Relaxed structures from a DFT study of an O vacancy holding one H in amorphous In-Zn oxide (In:Zn = 1:3)

They can include metastable forms and reference structures, such as a clean host or a free molecule. Learned potentials proposed many of the starting structures, and made any amorphous part.

A periodic cell (HIn18O80Zn54, charge +1), relaxed in r2SCAN:
153
Lattice="12.3602 0 0 0 12.3602 0 0 0 12.3602" pbc="T T T"
O 11.091 10.015 0.099
O 4.924 6.912 0.394
O 1.071 7.817 0.435
Zn 3.574 1.474 0.617
O 2.823 4.823 0.729
O 1.567 1.372 0.846
In 1.16 3.533 0.847
O 11.467 3.234 0.931
O 6.793 4.288 0.875
O 3.832 11.828 0.873
O 6.491 0.831 0.977
Zn 8.792 3.977 1.017
Zn 0.329 9.527 0.987
Zn 11.467 6.97 1.083
Zn 1.988 6.436 1.417
Zn 4.022 8.511 1.386
Zn 8.358 0.312 1.463
O 9.711 5.62 1.487
O 8.801 8.617 1.496
O 10.263 12.191 1.459
Zn 6.296 2.614 1.788
Zn 5.91 5.839 1.753
Zn 2.087 12.004 1.813
Zn 10.85 1.633 1.865
O 8.894 2.261 1.939
Zn 10.159 10.086 1.868
O 4.4 2.251 2.067
O 0.259 5.606 2.068
Zn 3.617 3.94 2.416
Zn 11.028 4.505 2.413
O 1.278 10.391 2.41
In 5.397 11.97 2.363
O 11.578 8.364 2.498
In 7.076 9.201 2.482
O 5.045 9.75 2.549
Zn 8.857 6.851 2.599
O 7.463 11.303 2.608
O 2.869 7.583 2.744
O 1.78 3.603 2.934
O 6.923 7.086 2.865
Zn 1.175 8.483 3.174
O 4.783 5.138 3.308
O 2.426 0.277 3.65
O 11.851 1.66 3.589
Zn 1.428 1.908 3.707
O 6.608 2.292 3.803
O 10.088 10.509 3.813
Zn 1.151 5.224 3.857
In 8.606 2.593 4.022
O 10.085 3.974 4.027
Zn 11.026 12.263 4.105
Zn 3.908 6.609 4.247
Zn 1.595 10.93 4.383
O 9.392 7.093 4.494
In 10.798 8.674 4.507
Zn 8.285 11.202 4.46
O 5.204 12.055 4.497
O 9.3 0.716 4.575
Zn 5.68 3.9 4.557
O 7.182 9.343 4.618
In 5.087 9.855 4.907
Zn 3.633 0.893 5.026
Zn 11.636 3.035 5.047
O 0.481 8.773 4.986
O 7.157 5.06 5.071
In 7.141 7.222 5.094
O 12.129 4.949 5.196
Zn 10.265 5.526 5.197
O 2.241 6.106 5.236
O 2.962 9.809 5.235
O 5.038 7.689 5.417
O 0.127 11.787 5.38
O 4.635 2.553 5.638
In 6.404 1.088 5.728
O 1.675 2.57 5.681
Zn 2.093 8.005 5.759
O 7.658 11.711 6.272
O 7.948 2.49 6.42
Zn 9.481 1.117 6.506
O 10.351 9.091 6.584
O 2.874 0.139 6.709
In 0.813 0.95 6.666
Zn 0.735 5.519 6.711
Zn 11.745 10.509 6.697
O 11.216 2.266 6.787
In 3.199 3.566 6.84
In 7.871 4.806 6.964
O 9.918 5.252 7.137
O 5.071 9.991 7.114
O 7.465 6.961 7.217
Zn 9.016 10.442 7.239
In 3.006 10.434 7.318
O 10.358 11.89 7.306
O 4.192 5.314 7.444
Zn 4.923 7.971 7.409
Zn 10.495 7.284 7.518
O 2.81 8.094 7.644
O 5.909 0.769 7.845
O 0.019 6.907 7.822
O 0.937 10.383 7.853
Zn 6.423 11.188 7.862
Zn 10.593 3.615 8.115
O 1.541 4.434 8.144
Zn 4.003 0.61 8.282
Zn 0.923 8.455 8.341
Zn 7.287 2.166 8.455
Zn 2.853 6.237 8.468
O 0.583 1.004 8.743
O 3.406 2.432 8.676
O 7.012 4.192 8.708
O 7.8 10.014 8.675
Zn 5.507 5.466 8.826
O 9.324 2.016 8.884
In 10.854 0.55 9.047
In 7.663 7.879 9.136
O 5.509 7.425 9.249
Zn 1.533 2.667 9.282
O 9.822 7.814 9.256
O 3.182 11.385 9.301
O 11.193 4.611 9.767
Zn 0.733 5.137 9.922
In 1.016 11.236 9.886
Zn 4.765 2.784 10.031
O 11.104 11.025 9.975
O 0.776 9.054 10.194
Zn 9.98 6.006 10.306
O 2.322 6.275 10.346
O 6.665 2.23 10.447
O 5.876 11.418 10.519
O 5.049 4.612 10.591
In 11.051 8.974 10.597
Zn 7.656 10.617 10.582
H 3.031 1.207 10.666
O 8.063 6.22 10.737
Zn 8.841 1.719 10.825
O 0.943 3.338 11.025
In 7.155 4.34 11.014
O 3.895 1.311 11.089
O 11.128 1.269 11.097
Zn 2.113 8.067 11.191
Zn 5.448 8.053 11.193
O 7.301 8.787 11.177
In 4.004 11.088 11.23
Zn 11.111 3.294 11.298
O 8.53 12.219 11.369
Zn 6.472 0.592 11.451
O 9.078 3.499 11.495
Zn 0.64 0.858 11.602
Zn 3.806 5.612 11.635
O 10.579 7.253 11.749
O 3.76 9.07 11.752
Zn 10.468 11.805 11.859
Zn 8.619 7.652 12.136

A periodic cell (HIn18O80Zn54, charge +1), relaxed in HSE06:
153
Lattice="12.3602 0 0 0 12.3602 0 0 0 12.3602" pbc="T T T"
O 11.07 10.023 0.084
O 4.931 6.905 0.39
O 1.063 7.842 0.441
Zn 3.585 1.456 0.622
O 2.784 4.83 0.715
O 1.575 1.362 0.838
In 1.171 3.496 0.84
O 11.486 3.245 0.931
O 6.797 4.288 0.866
O 3.844 11.817 0.884
O 6.487 0.82 1.003
Zn 8.787 3.983 1.008
Zn 0.317 9.557 0.971
Zn 11.453 6.998 1.091
Zn 1.948 6.435 1.415
Zn 4.023 8.492 1.383
Zn 8.359 0.314 1.48
O 9.701 5.626 1.49
O 8.779 8.609 1.498
O 10.258 12.194 1.456
Zn 6.29 2.614 1.793
Zn 5.918 5.836 1.762
Zn 2.105 12.009 1.834
Zn 10.851 1.639 1.861
O 8.898 2.266 1.938
Zn 10.148 10.076 1.869
O 4.394 2.305 2.033
O 0.235 5.659 2.113
Zn 3.597 3.971 2.404
Zn 11.029 4.52 2.403
O 1.269 10.405 2.403
In 5.418 11.926 2.357
O 11.551 8.408 2.486
In 7.079 9.179 2.506
O 5.06 9.732 2.544
Zn 8.867 6.856 2.622
O 7.468 11.277 2.602
O 2.858 7.577 2.732
O 1.76 3.614 2.919
O 6.931 7.076 2.887
Zn 1.167 8.499 3.145
O 4.779 5.137 3.314
O 11.851 1.663 3.585
O 2.416 0.291 3.664
Zn 1.427 1.928 3.722
O 6.621 2.305 3.811
O 10.085 10.515 3.821
Zn 1.136 5.228 3.87
In 8.612 2.582 4.01
O 10.063 3.977 4.014
Zn 11.027 12.268 4.116
Zn 3.899 6.611 4.248
Zn 1.582 10.932 4.387
O 9.418 7.107 4.507
In 10.804 8.693 4.507
Zn 8.287 11.202 4.451
O 5.215 12.048 4.48
O 9.306 0.73 4.584
Zn 5.688 3.906 4.565
O 7.162 9.333 4.626
In 5.077 9.848 4.907
Zn 3.641 0.877 5.034
Zn 11.596 3.027 5.035
O 0.481 8.803 4.955
O 7.145 5.08 5.107
In 7.135 7.225 5.111
O 12.118 4.921 5.198
Zn 10.258 5.515 5.201
O 2.227 6.126 5.231
O 2.962 9.817 5.239
O 5.037 7.691 5.42
O 0.127 11.807 5.398
O 4.653 2.54 5.648
In 6.409 1.093 5.725
O 1.718 2.563 5.698
Zn 2.065 8.016 5.76
O 7.655 11.713 6.251
O 7.938 2.482 6.428
Zn 9.487 1.131 6.517
O 10.356 9.114 6.574
O 2.872 0.132 6.718
In 0.82 0.967 6.662
Zn 0.73 5.495 6.706
Zn 11.742 10.533 6.715
O 11.23 2.266 6.782
In 3.228 3.54 6.86
In 7.873 4.822 6.979
O 9.91 5.239 7.139
O 5.049 9.996 7.102
O 7.505 6.974 7.219
Zn 9.02 10.45 7.246
In 2.996 10.44 7.313
O 10.35 11.902 7.324
Zn 4.898 7.986 7.412
O 4.19 5.287 7.457
Zn 10.49 7.309 7.514
O 2.805 8.087 7.644
O 0.016 6.938 7.739
O 5.913 0.755 7.836
Zn 6.428 11.176 7.812
O 0.944 10.376 7.857
Zn 10.592 3.614 8.118
O 1.55 4.434 8.149
Zn 4.01 0.594 8.285
Zn 0.93 8.445 8.348
Zn 7.288 2.168 8.441
Zn 2.841 6.22 8.458
O 0.581 1.003 8.727
O 3.419 2.419 8.684
O 7.012 4.192 8.704
O 7.786 10.012 8.663
Zn 5.509 5.466 8.833
O 9.348 2.007 8.875
In 10.871 0.544 9.056
In 7.67 7.879 9.134
O 5.522 7.423 9.235
Zn 1.543 2.651 9.274
O 9.828 7.828 9.258
O 3.19 11.365 9.307
O 11.207 4.613 9.779
Zn 0.759 5.099 9.95
In 1.019 11.215 9.881
Zn 4.776 2.781 10.046
O 11.111 11.018 9.962
O 0.764 9.043 10.191
Zn 9.99 6.014 10.307
O 2.328 6.273 10.347
O 6.683 2.226 10.444
O 5.064 4.606 10.598
In 11.049 8.982 10.598
Zn 7.632 10.615 10.566
O 5.86 11.405 10.586
H 3.064 1.18 10.66
O 8.066 6.208 10.72
Zn 8.835 1.723 10.8
O 0.96 3.316 11.024
In 7.164 4.337 11.009
O 3.913 1.308 11.094
O 11.138 1.26 11.096
Zn 5.453 8.05 11.185
Zn 2.104 8.062 11.194
O 7.309 8.774 11.156
In 3.989 11.072 11.241
Zn 11.11 3.283 11.299
O 8.521 12.223 11.349
Zn 6.479 0.594 11.47
O 9.077 3.497 11.491
Zn 0.654 0.841 11.591
Zn 3.812 5.599 11.641
O 10.576 7.27 11.745
O 3.76 9.062 11.747
Zn 10.446 11.809 11.855
Zn 8.62 7.65 12.129

A periodic cell (HIn18O80Zn54, charge +1), relaxed in r2SCAN:
153
Lattice="12.3602 0 0 0 12.3602 0 0 0 12.3602" pbc="T T T"
O 11.151 9.975 0.093
Zn 0.762 10.057 0.313
Zn 11.865 1.065 0.403
O 5.012 6.927 0.361
Zn 4.036 1.516 0.48
O 1.082 8.005 0.451
O 2.883 4.891 0.717
O 1.402 1.232 0.771
In 1.169 3.658 0.831
O 6.769 4.294 0.867
O 3.92 11.884 0.901
O 6.47 0.867 0.974
O 11.489 3.076 0.97
Zn 8.755 4.005 1.035
Zn 11.591 7.046 0.956
O 10.412 0.125 1.313
Zn 2.074 6.545 1.323
Zn 4.107 8.539 1.306
Zn 8.407 0.343 1.394
O 8.845 8.577 1.412
O 9.742 5.577 1.483
Zn 5.977 5.871 1.76
Zn 6.37 2.631 1.886
O 0.338 5.545 1.854
Zn 10.433 9.791 1.878
Zn 2.259 12.004 1.876
O 4.42 2.299 2.06
O 8.686 2.324 2.056
O 1.109 10.529 2.176
Zn 10.536 1.846 2.422
Zn 3.67 4.002 2.36
Zn 11.077 4.55 2.406
In 5.499 11.923 2.367
In 7.179 9.193 2.457
O 5.152 9.739 2.498
O 7.574 11.323 2.542
Zn 9.031 6.903 2.6
O 11.469 8.157 2.559
O 2.9 7.7 2.651
Zn 1.077 8.642 2.765
O 1.829 3.566 2.877
O 7.048 7.068 2.87
O 4.811 5.181 3.312
O 2.388 0.255 3.701
O 11.929 1.639 3.703
Zn 1.226 5.247 3.719
O 10.189 10.517 3.706
Zn 1.49 1.943 3.793
O 6.52 2.311 3.892
O 10.141 3.878 3.998
In 8.473 2.75 4.219
Zn 3.937 6.709 4.165
Zn 11.104 12.225 4.177
Zn 1.513 10.9 4.393
Zn 8.378 11.245 4.397
O 9.362 0.799 4.525
O 9.476 7.074 4.533
O 5.217 12.046 4.475
Zn 5.57 3.934 4.644
In 10.899 8.683 4.582
O 7.255 9.357 4.586
O 0.592 9.065 4.69
In 5.165 9.855 4.914
Zn 3.641 0.852 5.043
O 12.2 4.896 5.018
O 7.174 5.002 5.102
O 2.231 6.229 5.059
In 7.244 7.204 5.063
Zn 11.754 3.001 5.188
Zn 10.347 5.469 5.163
O 3.044 9.866 5.183
O 5.14 7.67 5.396
Zn 2.056 8.114 5.529
O 0.137 11.841 5.505
O 4.556 2.557 5.699
In 6.353 1.089 5.757
O 1.603 2.575 5.755
O 7.613 11.725 6.188
O 7.961 2.465 6.416
Zn 9.508 1.127 6.494
Zn 0.695 5.699 6.519
O 10.22 9.279 6.5
O 2.904 0.136 6.729
In 0.891 0.934 6.842
Zn 11.649 10.607 6.788
O 11.309 2.169 6.922
In 3.105 3.589 6.929
In 7.931 4.775 6.993
O 12.051 7.256 6.96
O 9.978 5.04 7.058
O 7.943 7.01 7.142
O 5.055 9.955 7.112
Zn 8.889 10.515 7.201
Zn 10.112 7.357 7.302
In 2.968 10.405 7.284
O 4.223 5.333 7.374
Zn 4.822 7.936 7.353
O 10.263 11.929 7.39
O 2.711 8.096 7.507
O 0.893 10.35 7.833
O 5.896 0.753 7.869
Zn 6.358 11.178 7.858
O 1.544 4.793 7.971
Zn 0.714 8.364 8.078
Zn 10.611 3.551 8.17
Zn 3.98 0.609 8.341
Zn 2.84 6.304 8.384
Zn 7.266 2.141 8.507
O 3.327 2.439 8.706
O 7.017 4.174 8.703
O 7.734 10.023 8.676
Zn 5.439 5.359 8.825
O 9.278 1.991 8.903
O 0.676 0.763 8.965
In 10.897 0.565 9.077
O 5.552 7.367 9.13
In 7.667 7.862 9.117
O 9.829 7.778 9.196
O 3.147 11.344 9.238
O 11.249 4.593 9.751
Zn 0.914 4.879 9.837
In 1.009 11.025 9.92
Zn 1.848 2.006 9.987
O 0.662 8.722 9.971
O 11.114 10.986 9.992
Zn 4.637 2.671 10.171
Zn 10.005 5.981 10.228
O 2.418 6.231 10.322
O 6.585 2.199 10.464
O 5.038 4.535 10.587
In 11.02 8.9 10.558
Zn 7.517 10.58 10.582
O 5.75 11.404 10.584
O 8.079 6.173 10.692
Zn 8.877 1.681 10.856
In 7.138 4.304 11.008
O 3.442 1.309 11.1
O 10.961 1.312 11.063
O 0.963 3.359 11.089
Zn 2.079 8.008 11.102
Zn 5.42 8.072 11.111
O 7.285 8.736 11.138
In 3.819 11.133 11.229
Zn 11.089 3.343 11.284
O 8.445 12.16 11.427
Zn 6.445 0.56 11.452
O 9.053 3.477 11.529
Zn 3.877 5.649 11.608
O 10.563 7.202 11.71
O 3.749 9.043 11.677
Zn 10.299 11.594 11.783
Zn 8.592 7.561 12.106
H 1.847 1.099 12.271

A periodic cell (HIn18O80Zn54, charge +1), relaxed in HSE06:
153
Lattice="12.3602 0 0 0 12.3602 0 0 0 12.3602" pbc="T T T"
O 11.135 9.972 0.088
Zn 0.746 10.044 0.328
Zn 11.89 1.072 0.358
O 5.01 6.925 0.359
O 1.08 8.002 0.437
Zn 4.065 1.482 0.505
O 2.866 4.896 0.712
O 1.415 1.24 0.764
In 1.162 3.67 0.828
O 6.771 4.293 0.863
O 3.919 11.864 0.913
O 6.448 0.861 0.988
O 11.495 3.08 0.962
Zn 8.745 3.991 1.031
Zn 11.596 7.056 0.953
O 10.431 0.14 1.282
Zn 2.059 6.547 1.325
Zn 4.103 8.534 1.304
Zn 8.407 0.336 1.384
O 8.822 8.563 1.423
O 9.722 5.568 1.492
Zn 5.973 5.868 1.767
Zn 6.366 2.631 1.898
O 0.33 5.548 1.853
Zn 10.415 9.77 1.871
Zn 2.255 12.019 1.885
O 4.425 2.321 2.064
O 8.694 2.304 2.056
O 1.123 10.53 2.181
Zn 10.559 1.842 2.379
Zn 3.654 4.007 2.352
Zn 11.067 4.556 2.402
In 5.509 11.893 2.361
In 7.177 9.18 2.477
O 5.163 9.729 2.497
O 7.575 11.307 2.528
Zn 9.014 6.889 2.613
O 2.89 7.699 2.646
O 11.471 8.162 2.561
Zn 1.076 8.651 2.78
O 1.813 3.572 2.865
O 7.039 7.068 2.888
O 4.799 5.176 3.313
O 2.383 0.273 3.705
O 11.914 1.648 3.703
Zn 1.212 5.239 3.73
O 10.187 10.516 3.7
Zn 1.475 1.956 3.801
O 6.542 2.331 3.905
O 10.115 3.881 3.993
In 8.501 2.694 4.211
Zn 3.931 6.701 4.17
Zn 11.107 12.227 4.187
Zn 1.516 10.909 4.395
Zn 8.375 11.245 4.389
O 9.369 0.779 4.544
O 9.482 7.085 4.539
O 5.231 12.043 4.462
In 10.89 8.694 4.568
O 7.234 9.357 4.591
Zn 5.583 3.944 4.653
O 0.574 9.07 4.702
In 5.147 9.853 4.907
Zn 3.647 0.845 5.043
O 12.182 4.887 5.017
O 7.136 5.053 5.147
O 2.215 6.244 5.051
In 7.233 7.219 5.078
Zn 11.723 2.998 5.184
Zn 10.327 5.463 5.166
O 3.037 9.871 5.191
O 5.132 7.683 5.396
Zn 2.04 8.122 5.541
O 0.146 11.854 5.51
O 4.566 2.55 5.702
In 6.353 1.101 5.753
O 1.625 2.572 5.765
O 7.625 11.736 6.185
O 7.959 2.464 6.403
Zn 9.498 1.12 6.521
Zn 0.684 5.689 6.516
O 10.236 9.287 6.486
O 2.9 0.133 6.729
In 0.897 0.944 6.837
Zn 11.668 10.608 6.782
O 11.317 2.165 6.92
In 3.118 3.567 6.943
In 7.927 4.794 6.996
O 12.057 7.244 6.995
O 9.961 5.025 7.053
O 5.041 9.969 7.093
O 7.954 7.029 7.151
Zn 8.911 10.517 7.217
Zn 10.12 7.39 7.312
In 2.966 10.415 7.285
O 4.222 5.3 7.389
Zn 4.815 7.96 7.355
O 10.28 11.924 7.399
O 2.716 8.092 7.513
O 0.905 10.346 7.84
Zn 6.375 11.176 7.798
O 5.9 0.75 7.854
O 1.547 4.781 7.963
Zn 0.731 8.363 8.091
Zn 10.604 3.545 8.165
Zn 3.985 0.602 8.335
Zn 2.841 6.285 8.375
Zn 7.263 2.148 8.496
O 3.337 2.429 8.713
O 7.027 4.176 8.695
O 7.726 10.027 8.668
Zn 5.452 5.366 8.826
O 0.681 0.764 8.948
O 9.287 1.965 8.882
In 10.916 0.556 9.073
O 5.565 7.372 9.118
In 7.67 7.869 9.117
O 9.827 7.803 9.209
O 3.162 11.337 9.237
O 11.243 4.595 9.749
Zn 0.915 4.87 9.828
In 1.018 11.027 9.918
Zn 1.859 1.996 9.996
O 0.655 8.728 9.979
O 11.123 10.988 9.996
Zn 4.642 2.677 10.181
Zn 10.008 5.995 10.225
O 2.423 6.229 10.316
O 6.597 2.2 10.46
O 5.056 4.537 10.588
In 11.029 8.905 10.564
Zn 7.489 10.582 10.57
O 5.733 11.398 10.646
O 8.077 6.166 10.681
Zn 8.881 1.679 10.83
O 10.965 1.318 11.037
In 7.145 4.303 11.006
O 3.454 1.327 11.119
O 0.965 3.358 11.092
Zn 2.08 8.005 11.092
Zn 5.426 8.072 11.112
O 7.292 8.73 11.123
In 3.801 11.122 11.235
Zn 11.083 3.345 11.275
O 8.438 12.164 11.432
Zn 6.452 0.568 11.459
O 9.046 3.469 11.525
Zn 3.878 5.634 11.608
O 10.56 7.212 11.709
O 3.751 9.041 11.674
Zn 10.294 11.599 11.773
Zn 8.595 7.562 12.099
H 1.888 1.121 12.282

A periodic cell (HIn18O80Zn54, charge +1), relaxed in r2SCAN:
153
Lattice="12.3602 0 0 0 12.3602 0 0 0 12.3602" pbc="T T T"
O 4.956 6.946 0.345
O 1.028 7.935 0.382
Zn 3.573 1.502 0.465
O 2.782 4.869 0.705
In 1.208 3.451 0.823
O 1.515 1.303 0.876
O 11.501 3.276 0.938
O 6.814 4.316 0.878
Zn 0.288 9.683 0.859
O 3.884 11.877 0.892
Zn 8.812 3.996 1.024
O 6.568 0.876 1.076
Zn 11.452 7.013 1.109
Zn 1.936 6.489 1.333
Zn 4.034 8.561 1.308
O 9.724 5.629 1.509
O 8.794 8.648 1.456
Zn 5.928 5.883 1.732
O 10.264 12.237 1.693
Zn 6.237 2.678 1.8
Zn 8.357 0.448 1.865
O 4.336 2.317 1.931
Zn 10.179 10.06 1.889
Zn 2.177 12.044 1.873
Zn 10.892 1.741 1.97
O 8.951 2.334 2.027
O 0.249 5.729 2.116
O 1.235 10.467 2.327
Zn 3.607 4.01 2.376
Zn 11.071 4.552 2.438
O 11.516 8.508 2.405
In 5.401 11.981 2.38
In 7.085 9.204 2.482
O 5.065 9.757 2.529
Zn 8.892 6.883 2.601
O 2.881 7.63 2.641
O 7.45 11.305 2.687
O 1.774 3.614 2.903
O 6.963 7.091 2.872
Zn 1.19 8.563 3.006
O 4.799 5.169 3.28
O 11.882 1.69 3.648
O 2.421 0.284 3.708
Zn 1.456 1.939 3.743
O 6.582 2.355 3.797
Zn 1.198 5.263 3.819
O 10.075 10.54 3.837
O 10.114 3.998 4.046
In 8.567 2.714 4.109
Zn 11.005 12.303 4.12
Zn 3.93 6.676 4.183
Zn 1.517 10.928 4.388
O 9.473 7.117 4.482
In 10.841 8.729 4.52
Zn 8.298 11.171 4.518
O 5.202 12.081 4.505
O 9.269 0.785 4.574
Zn 5.634 3.952 4.6
O 7.203 9.338 4.62
O 0.531 8.94 4.817
In 5.112 9.859 4.895
Zn 3.63 0.93 5.063
Zn 11.67 3.042 5.101
O 12.184 4.926 5.137
O 7.153 5.074 5.12
O 2.266 6.199 5.141
In 7.206 7.231 5.108
Zn 10.342 5.549 5.205
O 2.99 9.835 5.174
O 5.097 7.679 5.404
O 0.106 11.863 5.419
In 6.39 1.115 5.725
O 1.698 2.589 5.707
O 4.63 2.589 5.672
Zn 2.05 8.062 5.658
O 7.627 11.733 6.27
O 7.946 2.504 6.424
Zn 9.499 1.158 6.511
O 10.278 9.238 6.536
Zn 0.687 5.65 6.642
O 2.898 0.152 6.732
In 0.866 0.987 6.736
Zn 11.683 10.609 6.714
O 11.295 2.23 6.852
In 3.165 3.623 6.901
In 7.929 4.788 6.991
O 9.972 5.121 7.104
O 5.072 9.962 7.089
O 7.917 7.024 7.168
In 3.009 10.427 7.249
Zn 8.969 10.51 7.249
O 12.134 7.177 7.285
O 4.258 5.376 7.392
Zn 10.187 7.347 7.376
Zn 4.842 7.933 7.373
O 10.313 11.96 7.382
O 2.754 8.114 7.575
O 0.935 10.379 7.773
Zn 6.392 11.181 7.834
O 5.92 0.77 7.854
O 1.609 4.734 8.03
Zn 10.674 3.613 8.149
Zn 0.803 8.428 8.179
Zn 4.016 0.631 8.307
Zn 2.855 6.292 8.42
Zn 7.247 2.177 8.46
O 3.438 2.477 8.665
O 7.032 4.193 8.725
O 7.76 9.998 8.658
O 0.672 0.865 8.838
O 9.351 2.055 8.882
Zn 5.445 5.37 8.864
In 10.91 0.63 9.072
In 7.679 7.858 9.137
O 5.558 7.382 9.168
O 3.225 11.309 9.224
O 9.844 7.742 9.259
O 11.117 10.886 9.744
O 11.276 4.556 9.806
In 1.122 11.143 9.783
Zn 1.97 2.01 9.902
Zn 0.933 4.851 9.879
O 0.766 8.941 10.062
Zn 4.724 2.646 10.183
Zn 10.006 5.915 10.315
O 2.397 6.264 10.342
O 6.675 2.204 10.492
Zn 7.613 10.604 10.539
O 5.044 4.527 10.623
In 11.102 8.791 10.575
O 5.871 11.462 10.596
O 8.087 6.19 10.742
H 11.17 11.025 10.708
Zn 8.764 1.766 10.757
O 3.572 1.229 10.964
O 1.017 3.264 11.043
In 7.153 4.332 11.032
Zn 2.132 8.057 11.141
Zn 5.414 8.107 11.124
O 7.288 8.772 11.144
O 11.197 1.126 11.164
In 3.951 11.229 11.21
O 8.536 12.231 11.209
Zn 11.161 3.209 11.313
O 9.111 3.486 11.51
Zn 6.537 0.569 11.576
Zn 3.831 5.621 11.627
O 3.753 9.14 11.69
Zn 0.649 0.452 11.773
O 10.55 7.206 11.783
Zn 8.586 7.631 12.124
Zn 10.191 12.041 12.171
O 11.034 10.192 12.274

A periodic cell (HIn18O80Zn54, charge +1), relaxed in HSE06:
153
Lattice="12.3602 0 0 0 12.3602 0 0 0 12.3602" pbc="T T T"
O 4.956 6.94 0.342
O 1.019 7.941 0.381
Zn 3.577 1.478 0.468
O 2.742 4.872 0.689
In 1.215 3.419 0.812
O 1.521 1.29 0.869
O 11.516 3.277 0.941
O 6.818 4.315 0.871
Zn 0.283 9.69 0.855
O 3.892 11.864 0.904
Zn 8.807 4 1.019
O 6.553 0.866 1.093
Zn 11.438 7.037 1.115
Zn 1.901 6.484 1.34
Zn 4.031 8.547 1.307
O 9.717 5.634 1.514
O 8.777 8.65 1.461
Zn 5.933 5.881 1.739
O 10.244 12.234 1.664
Zn 6.234 2.675 1.806
Zn 8.35 0.446 1.855
O 4.333 2.366 1.89
Zn 10.161 10.074 1.889
Zn 2.191 12.046 1.891
Zn 10.882 1.736 1.969
O 8.948 2.336 2.028
O 0.223 5.779 2.162
O 1.232 10.476 2.324
Zn 3.587 4.033 2.358
Zn 11.073 4.561 2.427
O 11.5 8.544 2.396
In 5.419 11.943 2.374
In 7.088 9.189 2.503
O 5.079 9.742 2.529
Zn 8.901 6.889 2.621
O 2.869 7.626 2.633
O 7.455 11.286 2.678
O 1.756 3.623 2.886
O 6.97 7.086 2.888
Zn 1.185 8.577 2.999
O 4.792 5.165 3.282
O 11.879 1.69 3.643
O 2.417 0.301 3.717
Zn 1.451 1.957 3.754
O 6.598 2.368 3.806
Zn 1.181 5.258 3.835
O 10.077 10.552 3.846
O 10.098 4 4.039
In 8.577 2.698 4.103
Zn 11.011 12.309 4.146
Zn 3.921 6.673 4.181
Zn 1.519 10.938 4.389
O 9.496 7.131 4.494
In 10.844 8.747 4.514
Zn 8.296 11.174 4.508
O 5.215 12.077 4.491
O 9.281 0.797 4.588
Zn 5.643 3.958 4.605
O 7.187 9.333 4.626
O 0.524 8.947 4.807
In 5.101 9.854 4.89
Zn 3.635 0.919 5.073
Zn 11.633 3.032 5.095
O 7.14 5.099 5.149
O 2.254 6.215 5.138
In 7.196 7.237 5.119
O 12.175 4.901 5.15
Zn 10.339 5.541 5.209
O 2.989 9.841 5.178
O 5.093 7.685 5.401
O 0.118 11.875 5.435
In 6.391 1.122 5.72
O 1.737 2.575 5.719
O 4.644 2.581 5.678
Zn 2.036 8.072 5.661
O 7.64 11.744 6.257
O 7.937 2.503 6.425
Zn 9.494 1.16 6.531
O 10.29 9.247 6.528
Zn 0.689 5.642 6.641
O 2.897 0.142 6.74
In 0.876 0.999 6.736
Zn 11.693 10.618 6.724
O 11.307 2.227 6.851
In 3.183 3.603 6.917
In 7.927 4.806 6.997
O 9.958 5.119 7.105
O 5.06 9.97 7.072
O 7.91 7.033 7.172
In 3.008 10.43 7.246
O 12.145 7.176 7.284
Zn 8.983 10.514 7.259
O 4.259 5.347 7.406
Zn 10.202 7.373 7.384
Zn 4.837 7.949 7.372
O 10.321 11.961 7.396
O 2.757 8.108 7.576
O 5.925 0.76 7.841
O 0.947 10.369 7.777
Zn 6.404 11.172 7.786
O 1.615 4.721 8.027
Zn 10.667 3.612 8.148
Zn 0.818 8.42 8.189
Zn 4.025 0.615 8.309
Zn 7.241 2.184 8.444
Zn 2.858 6.276 8.415
O 7.754 9.998 8.647
O 3.453 2.463 8.666
O 7.041 4.196 8.719
O 0.677 0.857 8.826
O 9.374 2.038 8.871
Zn 5.459 5.377 8.869
In 10.93 0.622 9.074
In 7.681 7.862 9.135
O 5.567 7.385 9.159
O 3.231 11.289 9.228
O 9.842 7.757 9.265
O 11.124 10.888 9.749
O 11.276 4.556 9.812
In 1.134 11.133 9.772
Zn 1.984 2 9.896
Zn 0.936 4.84 9.877
O 0.752 8.94 10.065
Zn 4.731 2.647 10.188
Zn 10.006 5.922 10.321
O 2.4 6.264 10.339
O 6.685 2.206 10.486
Zn 7.588 10.608 10.524
O 5.057 4.526 10.626
In 11.101 8.795 10.576
O 5.856 11.454 10.649
Zn 8.764 1.769 10.731
O 8.083 6.182 10.731
H 11.213 11.007 10.71
O 3.587 1.219 10.962
O 1.026 3.249 11.04
In 7.157 4.33 11.032
Zn 2.122 8.054 11.141
Zn 5.415 8.106 11.121
O 7.292 8.766 11.126
O 11.195 1.122 11.156
In 3.941 11.222 11.218
O 8.517 12.239 11.205
Zn 11.16 3.207 11.316
O 9.107 3.484 11.507
Zn 6.541 0.577 11.582
Zn 3.829 5.608 11.629
O 3.75 9.14 11.688
Zn 0.643 0.446 11.768
O 10.542 7.223 11.78
Zn 8.582 7.637 12.117
Zn 10.178 12.029 12.142
O 11.038 10.197 12.252
